Relaxed structures from a DFT study of these cases:
- a Si dangling bond (backed by two Si and one O) with added H near the interface of HfO2/nitrided SiO2 on Si(001)
- a Si dangling bond (backed by two Si and one O) near the interface of HfO2/nitrided SiO2 on Si(001)

They can include metastable forms and reference structures, such as a clean host or a free molecule. Learned potentials proposed many of the starting structures, and made any amorphous part.

A periodic cell (H5Hf33N8O122Si124, charge +1), relaxed in r2SCAN:
292
Lattice="10.8885 0 0 0 10.8885 0 0.129 1.8907 38.3862" pbc="T T T"
O 0.237 6.12 0
O 2.257 8.249 0.042
Si 1.672 2.247 0.236
Si 6.525 1.272 0.272
Si 9.96 4.994 0.336
Si 7.018 7.481 0.301
Si 9.154 9.786 0.308
Si 4.714 10.577 0.395
Si 3.85 4.463 0.49
Si 1.226 7.18 0.789
Si 2.817 0.582 1.496
Si 5.546 3.168 1.48
Si 0.059 3.278 1.625
Si 8.235 5.972 1.621
Si 5.48 8.705 1.622
Si 10.768 8.764 1.743
Si 8.123 0.433 1.757
Si 2.725 5.878 1.972
Si 6.86 4.557 2.912
Si 1.41 10.127 2.914
Si 4.121 1.914 2.959
Si 9.558 1.885 2.955
Si 4.142 7.371 3.055
Si 9.463 7.351 3.097
Si 6.798 9.963 3.123
Si 1.321 4.518 3.198
Si 0.06 0.556 4.335
Si 8.197 3.237 4.34
Si 5.527 5.957 4.333
Si 2.727 8.74 4.34
Si 5.431 0.532 4.355
Si 2.774 3.191 4.438
Si 10.844 5.969 4.43
Si 8.154 8.666 4.496
Si 6.824 1.875 5.705
Si 4.152 4.607 5.709
Si 1.364 7.36 5.703
Si 4.063 10.099 5.73
Si 9.576 10.07 5.72
Si 1.387 1.861 5.787
Si 9.508 4.592 5.778
Si 6.818 7.282 5.809
Si 2.716 5.934 7.024
Si 8.195 0.525 7.073
Si 5.469 3.224 7.088
Si 10.907 3.242 7.124
Si 10.9 8.695 7.094
Si 5.468 8.752 7.063
Si 2.729 0.512 7.159
Si 8.192 5.956 7.173
Si 3.877 7.534 8.251
Si 4.113 1.889 8.488
Si 9.53 1.865 8.469
Si 6.854 4.534 8.466
Si 1.397 4.615 8.475
Si 9.597 7.314 8.501
Si 1.326 10.053 8.476
Si 6.85 10.065 8.479
H 4.877 6.779 9.23
Si 5.49 0.544 9.848
Si 10.878 0.518 9.831
Si 8.212 3.231 9.848
Si 2.754 3.261 9.848
Si 2.639 8.687 9.845
Si 8.207 8.663 9.827
Si 0.088 5.965 9.886
Si 5.676 5.706 10.096
Si 4.083 10.005 11.097
Si 1.352 1.9 11.163
Si 6.819 1.954 11.235
Si 9.603 4.572 11.199
Si 9.583 9.994 11.203
Si 4.05 4.582 11.342
Si 1.465 7.263 11.326
Si 6.932 7.282 11.263
Si 5.36 8.566 12.438
Si 2.722 11.389 12.419
Si 8.216 11.427 12.453
Si 0.045 3.24 12.611
Si 8.32 5.916 12.621
Si 0.076 8.641 12.613
Si 5.469 3.304 12.7
Si 2.834 5.967 12.84
Si 6.707 10.07 13.541
Si 3.976 1.867 13.834
Si 9.544 1.802 13.901
Si 1.453 10.051 13.873
Si 9.664 7.286 14.036
Si 1.368 4.571 14.122
Si 6.884 4.699 14.074
Si 4.315 7.326 14.215
Si 7.828 8.504 14.741
Si 5.212 11.168 14.952
Si 8.377 3.328 15.237
Si 0.212 11.512 15.219
Si 2.421 2.838 15.322
Si 3.039 9.01 15.257
Si 6.499 6.706 15.37
Si 10.606 5.606 15.523
O 9.518 4.416 15.565
O 4.178 10.121 15.656
O 1.275 1.738 15.796
H 7.962 9.169 16.041
O 6.028 1.049 16.09
O 10.366 10.687 16.416
H 3.12 3.323 16.53
O 2.272 8.588 16.627
O 7.891 2.737 16.673
O 7.282 6.708 16.887
O 10.776 5.852 17.13
Si 7.024 1.498 17.256
O 7.994 11.139 17.569
Si 9.411 10.362 17.679
O 2.271 6.273 17.797
O 4.457 7.8 17.813
O 9.245 8.726 17.8
Si 2.825 7.778 17.941
Si 7.979 7.711 18.03
O 6.057 1.991 18.442
Si 0.879 5.682 18.418
O 6.81 8.738 18.455
O 1.419 4.154 18.78
O 4.217 3.93 18.855
O 10.105 11.004 18.993
Si 5.417 8.213 19.063
Si 5.645 3.286 19.306
O 8.292 6.716 19.306
N 2.398 8.327 19.452
N 6.9 4.324 19.576
Si 2.804 4.209 19.656
O 0.268 6.394 19.743
O 2.72 11.068 19.841
O 5.724 6.871 19.931
O 4.823 9.413 19.948
Si 7.023 5.91 20.076
Si 3.221 9.572 20.23
O 8.394 1.898 20.287
Si 9.59 11.749 20.328
O 2.801 5.531 20.551
O 2.849 2.889 20.683
O 0.086 1.685 20.896
O 5.484 2.679 20.916
O 9.791 4.223 21.101
Hf 1.813 7.273 21.216
Hf 7.747 3.524 21.449
O 9.407 10.586 21.422
Hf 9.752 6.326 21.524
O 10.782 8.252 21.603
Hf 1.936 11.525 21.587
Si 4.086 2.757 21.746
N 7.58 5.687 21.678
Si 10.609 3.025 21.873
N 2.694 9.429 21.864
O 8.34 8.203 21.963
Si 9.59 9.194 22.182
O 0.657 5.876 22.318
O 3.607 1.389 22.492
O 1.079 3.313 22.628
O 9.33 2.489 22.724
O 4.086 3.974 22.81
O 2.996 6.735 22.871
O 5.482 8.16 23.035
Hf 7.117 7.141 23.256
O 7.01 3.397 23.387
Hf 2.156 4.93 23.436
O 1.361 11.299 23.501
O 9.232 6.335 23.658
Hf 3.653 8.527 23.678
O 9.702 9.582 23.756
O 1.455 8.362 24.307
Hf 8.365 2.295 24.543
Hf 3.077 1.266 24.589
O 4.944 2.109 24.626
Hf 5.357 4.123 24.557
O 6.389 5.878 24.762
O 7.105 11.566 24.756
Hf 0.567 9.988 24.948
O 2.054 3.016 25.042
O 1.087 5.639 24.995
O 3.598 10.269 25.032
O 3.616 4.92 25.146
O 7.506 8.288 25.055
O 9.821 11.828 25.072
O 9.914 3.654 25.172
Hf 8.313 10.092 25.346
Hf 9.942 5.64 25.351
O 3.75 7.641 25.512
Hf 0.334 2.287 25.96
Hf 1.947 7.23 26.009
O 1.501 11.498 26.006
O 9.95 9.481 26.295
O 7.717 2.583 26.434
Hf 5.78 1.411 26.475
Hf 6.92 6.856 26.545
O 5.337 3.592 26.619
O 8.49 5.726 26.639
O 3.659 1.613 26.699
Hf 3.222 3.783 26.847
O 1.435 9.068 26.756
O 10.87 6.697 27.049
Hf 3.067 10.393 27.197
O 5.587 8.193 27.331
O 7.701 10.891 27.273
O 10.228 1.801 27.621
O 1.401 3.231 27.585
O 2.621 5.935 27.641
O 5.098 10.634 27.56
O 5.846 5.764 27.92
O 8.098 8.208 27.999
Hf 10.086 8.489 27.996
Hf 8.292 1.816 28.263
O 6.215 1.953 28.425
Hf 6.572 9.552 28.534
Hf 4.392 7.175 28.614
O 3.087 8.791 28.634
O 1.923 11.228 28.664
O 3.878 3.814 28.84
Hf 5.932 3.916 28.805
Hf 0.898 5.74 28.866
Hf 0.725 1.969 29.188
O 7.923 3.607 29.325
O 10.311 10.027 29.262
O 0.559 7.677 29.361
O 10.702 4.087 29.512
O 5.612 8.315 29.836
Hf 1.526 9.593 29.93
O 9.527 1.706 29.976
O 4.636 6.051 30.324
O 7.375 10.481 30.275
O 2.054 5.674 30.369
O 1.987 2.877 30.593
Hf 3.418 4.376 30.795
O 5.516 3.583 30.889
Hf 9.297 3.7 30.887
O 0.844 11.607 30.933
O 8.811 5.599 31.123
O 3.011 9.784 31.169
Hf 9.72 10.918 31.203
O 0.171 9.282 31.647
Hf 5.473 7.462 31.72
Si 6.699 10.66 31.848
Si 6.034 2.661 32.148
N 5.544 11.949 32.054
O 7.718 2.771 32.299
O 0.15 4.118 32.331
Hf 1.18 2.263 32.381
N 5.714 9.377 32.381
Si 8.465 6.392 32.495
O 9.106 7.901 32.532
N 10.112 1.73 32.593
O 6.887 6.481 32.637
O 0.545 6.688 32.6
Hf 3.999 10.465 32.642
Si 10.704 8.141 32.722
N 8.163 10.977 32.659
O 3.074 3.861 32.814
O 3.986 6.952 32.885
Si 8.582 12.486 33.276
Si 10.883 5.359 33.356
O 5.564 3.427 33.503
O 2.592 12.047 33.484
O 9.286 5.576 33.657
O 2.929 9.495 34.018
Si 4.132 3.876 34.072
O 0.313 8.66 34.168
Si 3.961 6.798 34.482
O 0.715 5.057 34.781
Si 1.813 8.628 34.777
O 8.271 1.899 34.863
O 1.027 2.518 34.853
O 4.248 5.259 34.866
Si 2.484 1.754 35.004
O 2.474 7.167 35.013
O 3.658 2.819 35.216
O 5.128 7.695 35.206
Si 0.433 3.794 35.745
O 9.734 3.725 35.976
O 1.602 9.253 36.245
Si 8.674 2.542 36.303
O 2.498 11.675 36.259
O 4.256 9.729 36.629
Si 5.133 8.364 36.668
Si 2.731 10.202 36.862
O 7.387 3.117 37.142
O 1.204 3.735 37.152
O 6.584 8.743 37.278
O 9.547 12.414 37.251
H 9.583 6.368 37.426
H 4.609 12.12 37.365
O 4.455 7.293 37.658
O 2.908 5.283 38.271
O 8.245 10.497 38.26

A periodic cell (H5Hf33N8O122Si124, charge +1), relaxed in r2SCAN:
292
Lattice="10.8885 0 0 0 10.8885 0 0.129 1.8907 38.3862" pbc="T T T"
O 0.262 6.105 0.004
O 2.275 8.24 0.042
Si 1.682 2.235 0.239
Si 6.531 1.242 0.267
Si 9.982 4.982 0.335
Si 7.033 7.463 0.3
Si 9.168 9.773 0.31
Si 4.718 10.555 0.398
Si 3.866 4.447 0.492
Si 1.25 7.167 0.79
Si 2.829 0.57 1.504
Si 5.552 3.127 1.467
Si 0.072 3.267 1.631
Si 8.253 5.957 1.618
Si 5.491 8.684 1.62
Si 10.792 8.754 1.742
Si 8.133 0.418 1.758
Si 2.744 5.864 1.978
Si 6.888 4.502 2.873
Si 1.432 10.11 2.927
Si 4.132 1.894 2.975
Si 9.574 1.866 2.957
Si 9.497 7.33 3.094
Si 4.162 7.359 3.063
Si 6.792 9.956 3.121
Si 1.337 4.506 3.204
Si 0.08 0.546 4.34
Si 8.215 3.216 4.341
Si 5.527 5.868 4.274
Si 5.442 0.514 4.384
Si 10.876 5.962 4.449
Si 2.739 8.716 4.364
Si 2.787 3.185 4.45
Si 8.204 8.703 4.47
Si 7.055 7.062 5.604
Si 6.832 1.875 5.714
Si 4.152 4.602 5.738
Si 1.391 7.344 5.74
Si 9.607 10.075 5.746
Si 1.393 1.859 5.798
Si 9.546 4.558 5.777
Si 4.034 10.112 5.759
H 5.896 7.769 6.435
Si 8.208 0.539 7.077
Si 0.038 3.234 7.143
Si 5.485 3.227 7.1
Si 2.768 5.976 7.078
Si 0.032 8.69 7.112
Si 2.714 0.528 7.192
Si 8.247 5.888 7.213
Si 5.241 8.897 7.356
Si 4.112 1.908 8.505
Si 9.524 1.883 8.487
Si 1.414 4.627 8.477
Si 6.79 4.583 8.502
Si 9.603 7.325 8.517
Si 1.346 10.032 8.508
Si 6.889 10.102 8.521
Si 4.035 7.297 8.56
Si 10.878 0.519 9.842
Si 8.181 3.266 9.847
Si 5.477 0.563 9.878
Si 2.757 3.285 9.871
Si 5.452 5.943 9.878
Si 0.093 5.971 9.897
Si 2.658 8.654 9.875
Si 8.201 8.659 9.857
Si 4.06 10.02 11.121
Si 1.341 1.919 11.166
Si 6.81 1.985 11.249
Si 9.584 4.59 11.199
Si 6.85 7.274 11.208
Si 9.573 10.009 11.214
Si 4.076 4.648 11.304
Si 1.445 7.282 11.357
Si 5.355 8.589 12.445
Si 2.706 11.415 12.432
Si 8.204 11.448 12.457
Si 10.916 3.259 12.61
Si 8.268 5.942 12.584
Si 0.052 8.657 12.629
Si 5.444 3.349 12.685
Si 2.825 5.972 12.836
Si 6.695 10.093 13.548
Si 3.966 1.902 13.831
Si 9.534 1.819 13.903
Si 1.438 10.066 13.878
Si 9.622 7.293 14.02
Si 1.353 4.589 14.12
Si 6.87 4.718 14.067
Si 4.3 7.341 14.213
Si 7.807 8.524 14.748
Si 5.195 11.194 14.948
Si 8.36 3.346 15.232
Si 0.203 11.529 15.222
Si 2.406 2.859 15.322
Si 3.027 9.025 15.256
Si 6.481 6.724 15.369
Si 10.585 5.623 15.513
O 9.503 4.429 15.573
O 4.158 10.146 15.648
O 1.266 1.754 15.801
H 7.952 9.181 16.05
O 6.008 1.058 16.097
O 10.356 10.702 16.419
H 3.102 3.351 16.53
O 2.265 8.604 16.63
O 7.871 2.751 16.667
O 7.268 6.721 16.889
O 10.77 5.874 17.12
Si 7.011 1.51 17.254
O 7.984 11.153 17.57
Si 9.4 10.373 17.678
O 2.267 6.286 17.797
O 4.452 7.814 17.816
O 9.237 8.737 17.801
Si 2.819 7.791 17.94
Si 7.97 7.722 18.029
O 6.049 2 18.446
Si 0.87 5.695 18.408
O 6.805 8.749 18.463
O 1.41 4.167 18.774
O 4.208 3.942 18.854
O 10.094 11.011 18.995
Si 5.411 8.223 19.066
Si 5.635 3.295 19.305
O 8.285 6.724 19.305
N 2.392 8.336 19.454
N 6.891 4.332 19.577
Si 2.793 4.219 19.652
O 0.26 6.403 19.739
O 2.715 11.076 19.844
O 5.716 6.88 19.933
O 4.818 9.422 19.955
Si 7.016 5.919 20.075
Si 3.216 9.581 20.232
O 8.385 1.905 20.291
Si 9.58 11.755 20.33
O 2.792 5.537 20.553
O 2.838 2.898 20.68
O 0.077 1.691 20.897
O 5.474 2.688 20.916
O 9.784 4.229 21.099
Hf 1.806 7.281 21.212
Hf 7.738 3.531 21.447
O 9.396 10.594 21.426
Hf 9.746 6.333 21.516
O 10.776 8.26 21.6
Hf 1.926 11.533 21.586
Si 4.075 2.765 21.742
N 7.575 5.694 21.677
Si 10.601 3.032 21.873
N 2.687 9.436 21.866
O 8.334 8.209 21.963
Si 9.584 9.2 22.181
O 0.649 5.882 22.316
O 3.597 1.399 22.49
O 1.072 3.319 22.628
O 9.324 2.497 22.726
O 4.077 3.98 22.808
O 2.989 6.742 22.869
O 5.477 8.165 23.035
Hf 7.113 7.144 23.253
O 7.003 3.402 23.388
Hf 2.149 4.938 23.43
O 1.354 11.305 23.502
O 9.225 6.339 23.657
Hf 3.648 8.531 23.674
O 9.698 9.585 23.756
O 1.45 8.364 24.308
Hf 8.36 2.3 24.543
Hf 3.071 1.269 24.588
O 4.939 2.112 24.625
Hf 5.35 4.127 24.554
O 6.383 5.881 24.761
O 7.1 11.569 24.757
Hf 0.563 9.99 24.948
O 2.049 3.017 25.044
O 1.083 5.642 24.992
O 3.592 10.272 25.031
O 3.61 4.923 25.146
O 7.502 8.291 25.055
O 9.816 11.832 25.072
O 9.909 3.656 25.173
Hf 9.937 5.643 25.347
Hf 8.31 10.095 25.344
O 3.746 7.646 25.511
Hf 0.329 2.288 25.959
Hf 1.945 7.231 26.006
O 1.496 11.499 26.007
O 9.946 9.485 26.295
O 7.715 2.584 26.436
Hf 5.777 1.414 26.473
Hf 6.917 6.857 26.542
O 5.333 3.593 26.618
O 8.486 5.727 26.637
O 3.655 1.614 26.699
Hf 3.218 3.782 26.844
O 1.43 9.068 26.757
O 10.866 6.697 27.048
Hf 3.066 10.393 27.194
O 5.584 8.192 27.33
O 7.7 10.891 27.273
O 10.226 1.8 27.622
O 1.398 3.232 27.586
O 2.62 5.937 27.641
O 5.096 10.635 27.555
O 5.844 5.764 27.918
O 8.097 8.209 27.997
Hf 10.085 8.489 27.992
Hf 8.289 1.814 28.263
O 6.213 1.952 28.425
Hf 6.57 9.551 28.531
Hf 4.39 7.173 28.613
O 3.087 8.791 28.633
O 1.923 11.227 28.664
O 3.876 3.813 28.84
Hf 5.929 3.916 28.802
Hf 0.897 5.74 28.863
Hf 0.724 1.966 29.186
O 7.92 3.608 29.326
O 10.312 10.026 29.263
O 0.559 7.677 29.359
O 10.699 4.089 29.511
O 5.613 8.312 29.835
Hf 1.526 9.59 29.927
O 9.527 1.705 29.977
O 4.634 6.048 30.323
O 7.374 10.479 30.271
O 2.052 5.67 30.37
O 1.984 2.874 30.592
Hf 3.416 4.373 30.793
O 5.517 3.58 30.89
Hf 9.294 3.702 30.881
O 0.846 11.601 30.932
O 8.813 5.6 31.127
O 3.009 9.776 31.172
Hf 9.722 10.913 31.202
O 0.171 9.275 31.647
Hf 5.475 7.458 31.717
Si 6.699 10.655 31.844
Si 6.037 2.657 32.145
N 5.545 11.945 32.052
O 7.721 2.765 32.3
O 0.148 4.11 32.334
Hf 1.18 2.256 32.379
N 5.715 9.372 32.379
Si 8.466 6.389 32.501
O 9.108 7.897 32.544
N 10.118 1.716 32.599
O 6.888 6.478 32.64
O 0.545 6.681 32.606
Hf 4.001 10.46 32.639
Si 10.707 8.136 32.725
N 8.163 10.97 32.657
O 3.076 3.855 32.814
O 3.989 6.947 32.885
Si 8.585 12.478 33.274
Si 10.882 5.351 33.359
O 5.568 3.421 33.503
O 2.594 12.041 33.483
O 9.285 5.569 33.662
O 2.94 9.491 34.026
Si 4.135 3.869 34.07
O 0.322 8.658 34.169
Si 3.966 6.789 34.48
O 0.716 5.048 34.785
Si 1.822 8.623 34.777
O 8.278 1.887 34.864
O 1.03 2.508 34.861
O 4.251 5.251 34.866
Si 2.489 1.745 35.003
O 2.481 7.161 35.016
O 3.661 2.812 35.215
O 5.137 7.682 35.208
Si 0.438 3.785 35.749
O 9.74 3.714 35.984
O 1.611 9.245 36.249
Si 8.682 2.527 36.301
O 2.513 11.665 36.258
O 4.268 9.714 36.633
Si 5.146 8.35 36.668
Si 2.744 10.192 36.86
O 7.392 3.095 37.141
O 1.21 3.727 37.158
O 6.598 8.73 37.278
O 9.556 12.401 37.254
H 9.604 6.358 37.425
H 4.608 12.097 37.37
O 4.475 7.278 37.664
O 2.915 5.274 38.276
O 8.264 10.478 38.267

A periodic cell (H5Hf33N8O122Si124, net moment 1 μB), relaxed in r2SCAN:
292
Lattice="10.8885 0 0 0 10.8885 0 0.129 1.8907 38.3862" pbc="T T T"
O 2.322 8.207 0.037
Si 1.691 2.255 0.245
Si 6.537 1.277 0.28
Si 9.99 4.996 0.344
Si 7.036 7.484 0.312
Si 9.166 9.785 0.309
Si 4.732 10.576 0.41
Si 3.852 4.479 0.489
Si 1.256 7.172 0.796
Si 2.839 0.594 1.502
Si 5.566 3.194 1.456
Si 0.078 3.279 1.639
Si 8.267 5.979 1.624
Si 5.502 8.704 1.637
Si 10.804 8.773 1.72
Si 8.136 0.43 1.759
Si 2.738 5.87 1.998
Si 4.147 1.945 2.946
Si 6.881 4.562 2.906
Si 1.434 10.126 2.916
Si 9.575 1.879 2.963
Si 4.163 7.366 3.069
Si 9.525 7.352 3.086
Si 6.82 9.96 3.14
Si 1.339 4.507 3.222
Si 0.082 0.548 4.341
Si 5.446 0.545 4.345
Si 8.209 3.239 4.34
Si 5.542 5.941 4.339
Si 2.74 8.732 4.347
Si 2.798 3.184 4.449
Si 10.877 5.969 4.447
Si 8.203 8.66 4.477
Si 6.837 1.879 5.707
Si 4.161 4.603 5.73
Si 1.397 7.354 5.735
Si 4.067 10.125 5.705
Si 9.599 10.065 5.728
Si 1.406 1.848 5.8
Si 9.522 4.588 5.784
Si 6.886 7.255 5.769
Si 5.754 8.986 6.801
Si 8.236 0.556 7.069
Si 0.035 3.24 7.123
Si 5.486 3.223 7.095
Si 2.74 5.933 7.061
Si 10.911 8.681 7.102
Si 2.735 0.488 7.175
Si 8.191 5.925 7.186
H 4.825 8.113 7.91
Si 4.114 1.884 8.49
Si 9.55 1.883 8.477
Si 1.401 4.603 8.474
Si 6.803 4.566 8.496
Si 9.589 7.303 8.503
Si 1.357 10.002 8.493
Si 6.914 10.119 8.478
Si 3.913 7.099 8.698
Si 5.48 0.524 9.846
Si 10.885 0.491 9.827
Si 8.182 3.239 9.839
Si 8.187 8.652 9.827
Si 2.752 3.251 9.859
Si 5.454 5.854 9.924
Si 0.077 5.953 9.887
Si 2.632 8.618 9.892
Si 4.063 9.987 11.104
Si 1.34 1.888 11.16
Si 6.8 1.948 11.232
Si 9.573 4.57 11.193
Si 6.841 7.262 11.192
Si 9.563 9.982 11.199
Si 4.066 4.579 11.329
Si 1.417 7.253 11.365
Si 5.351 8.563 12.443
Si 2.706 11.38 12.423
Si 8.196 11.419 12.447
Si 10.909 3.233 12.598
Si 8.258 5.927 12.573
Si 10.916 8.629 12.635
Si 5.444 3.292 12.701
Si 2.812 5.934 12.828
Si 6.691 10.067 13.552
Si 3.962 1.853 13.845
Si 9.526 1.795 13.893
Si 1.426 10.038 13.87
Si 9.605 7.266 14.03
Si 1.342 4.557 14.116
Si 6.866 4.695 14.059
Si 4.284 7.302 14.2
Si 7.791 8.494 14.759
Si 5.178 11.141 14.96
Si 8.356 3.325 15.22
Si 3.006 8.979 15.242
Si 0.194 11.507 15.211
Si 2.396 2.827 15.317
Si 6.467 6.693 15.37
Si 10.575 5.59 15.51
O 9.499 4.391 15.62
O 4.144 10.085 15.654
O 1.253 1.728 15.808
O 5.966 0.979 16.148
H 7.93 9.146 16.068
O 10.347 10.685 16.419
H 3.087 3.321 16.53
O 7.83 2.719 16.641
O 2.251 8.555 16.627
O 7.256 6.7 16.907
O 10.78 5.863 17.121
Si 6.993 1.481 17.254
O 7.984 11.145 17.597
Si 9.398 10.361 17.679
O 2.281 6.252 17.835
O 4.449 7.799 17.826
O 9.237 8.725 17.819
Si 2.817 7.768 17.939
Si 7.966 7.71 18.024
Si 0.865 5.676 18.41
O 6.048 1.993 18.458
O 6.805 8.739 18.474
O 1.396 4.148 18.8
O 4.204 3.94 18.874
O 10.1 11 18.999
Si 5.409 8.215 19.069
Si 5.634 3.289 19.307
O 8.285 6.72 19.316
N 2.39 8.322 19.455
N 6.887 4.329 19.585
Si 2.784 4.206 19.666
O 0.258 6.392 19.744
O 2.709 11.066 19.839
O 5.711 6.876 19.947
O 4.813 9.415 19.957
Si 7.013 5.917 20.078
Si 3.211 9.571 20.229
O 8.389 1.904 20.296
Si 9.582 11.749 20.325
O 2.777 5.509 20.592
O 2.84 2.875 20.686
O 0.078 1.687 20.898
O 5.48 2.683 20.924
O 9.781 4.226 21.098
Hf 1.799 7.279 21.21
Hf 7.735 3.527 21.445
O 9.39 10.596 21.429
Hf 9.741 6.332 21.501
O 10.77 8.261 21.595
Hf 1.93 11.535 21.58
Si 4.08 2.756 21.747
N 7.574 5.692 21.681
Si 10.599 3.03 21.87
N 2.683 9.434 21.865
O 8.329 8.211 21.964
Si 9.581 9.2 22.179
O 0.637 5.887 22.322
O 3.605 1.388 22.495
O 1.071 3.322 22.624
O 9.326 2.498 22.73
O 4.076 3.973 22.811
O 2.986 6.746 22.871
O 5.477 8.165 23.039
Hf 7.115 7.141 23.253
O 7.003 3.401 23.391
Hf 2.148 4.941 23.419
O 1.355 11.307 23.499
O 9.218 6.343 23.661
Hf 3.646 8.533 23.67
O 9.697 9.585 23.755
O 1.446 8.366 24.307
Hf 8.361 2.302 24.544
Hf 3.069 1.271 24.587
O 4.938 2.112 24.627
Hf 5.349 4.127 24.554
O 6.382 5.882 24.764
O 7.101 11.57 24.756
Hf 0.562 9.993 24.945
O 2.047 3.018 25.044
O 1.084 5.642 24.989
O 3.59 10.273 25.031
O 3.609 4.924 25.144
O 7.501 8.293 25.058
O 9.816 11.833 25.073
O 9.909 3.658 25.175
Hf 9.938 5.646 25.344
Hf 8.309 10.096 25.344
O 3.744 7.649 25.51
Hf 0.329 2.291 25.962
Hf 1.943 7.233 26.003
O 1.495 11.501 26.006
O 9.946 9.487 26.295
O 7.716 2.583 26.438
Hf 5.777 1.415 26.474
Hf 6.918 6.858 26.543
O 5.334 3.596 26.617
O 8.488 5.729 26.637
O 3.655 1.616 26.7
Hf 3.218 3.786 26.844
O 1.429 9.07 26.755
O 10.867 6.7 27.047
Hf 3.063 10.396 27.193
O 5.585 8.193 27.33
O 7.699 10.892 27.271
O 10.226 1.804 27.625
O 1.399 3.237 27.587
O 2.618 5.938 27.639
O 5.095 10.636 27.554
O 5.846 5.767 27.922
O 8.098 8.211 28.002
Hf 10.087 8.493 27.995
Hf 8.29 1.813 28.268
O 6.211 1.953 28.424
Hf 6.569 9.555 28.533
Hf 4.39 7.177 28.614
O 3.085 8.793 28.63
O 1.92 11.232 28.661
O 3.879 3.819 28.839
Hf 5.933 3.917 28.803
Hf 0.896 5.741 28.863
Hf 0.725 1.975 29.193
O 7.923 3.604 29.326
O 10.31 10.028 29.266
O 0.559 7.678 29.359
O 10.703 4.085 29.513
O 5.609 8.32 29.834
Hf 1.529 9.6 29.93
O 9.528 1.706 29.979
O 4.628 6.06 30.326
O 7.366 10.492 30.267
O 2.051 5.672 30.366
O 1.989 2.88 30.598
Hf 3.419 4.38 30.797
O 5.521 3.591 30.885
Hf 9.299 3.699 30.893
O 0.848 11.611 30.934
O 8.814 5.6 31.113
O 3.027 9.809 31.148
Hf 9.727 10.921 31.209
Hf 5.468 7.472 31.724
O 0.188 9.287 31.651
Si 6.698 10.67 31.845
Si 6.041 2.673 32.147
N 5.548 11.962 32.056
O 7.725 2.777 32.297
O 0.147 4.12 32.333
Hf 1.184 2.27 32.393
N 5.713 9.387 32.378
Si 8.47 6.399 32.481
O 9.113 7.907 32.509
N 10.117 1.729 32.596
O 6.893 6.491 32.622
O 0.548 6.687 32.591
Hf 3.997 10.476 32.64
Si 10.711 8.14 32.719
N 8.165 10.983 32.653
O 3.08 3.865 32.813
O 3.991 6.95 32.892
Si 8.586 12.489 33.282
Si 10.884 5.364 33.358
O 5.573 3.45 33.495
O 2.596 12.05 33.49
O 9.285 5.587 33.648
O 2.909 9.482 33.973
Si 4.139 3.883 34.074
O 0.303 8.648 34.172
Si 3.966 6.804 34.494
O 1.042 2.536 34.844
O 0.716 5.066 34.781
Si 1.809 8.634 34.775
O 8.275 1.9 34.862
O 4.243 5.263 34.871
Si 2.492 1.761 35.013
O 2.479 7.178 35.02
O 3.677 2.816 35.208
O 5.143 7.69 35.209
Si 0.44 3.804 35.754
O 9.74 3.723 35.96
O 1.606 9.289 36.225
Si 8.681 2.542 36.31
O 2.501 11.691 36.272
O 4.271 9.751 36.56
Si 5.136 8.379 36.669
Si 2.753 10.21 36.859
O 7.394 3.117 37.138
O 1.214 3.743 37.152
O 9.561 12.416 37.245
O 6.583 8.745 37.288
H 9.62 6.363 37.431
H 4.629 12.11 37.382
O 4.408 7.338 37.651
O 8.259 10.497 38.243
O 2.92 5.293 38.255
O 0.403 8.004 38.377
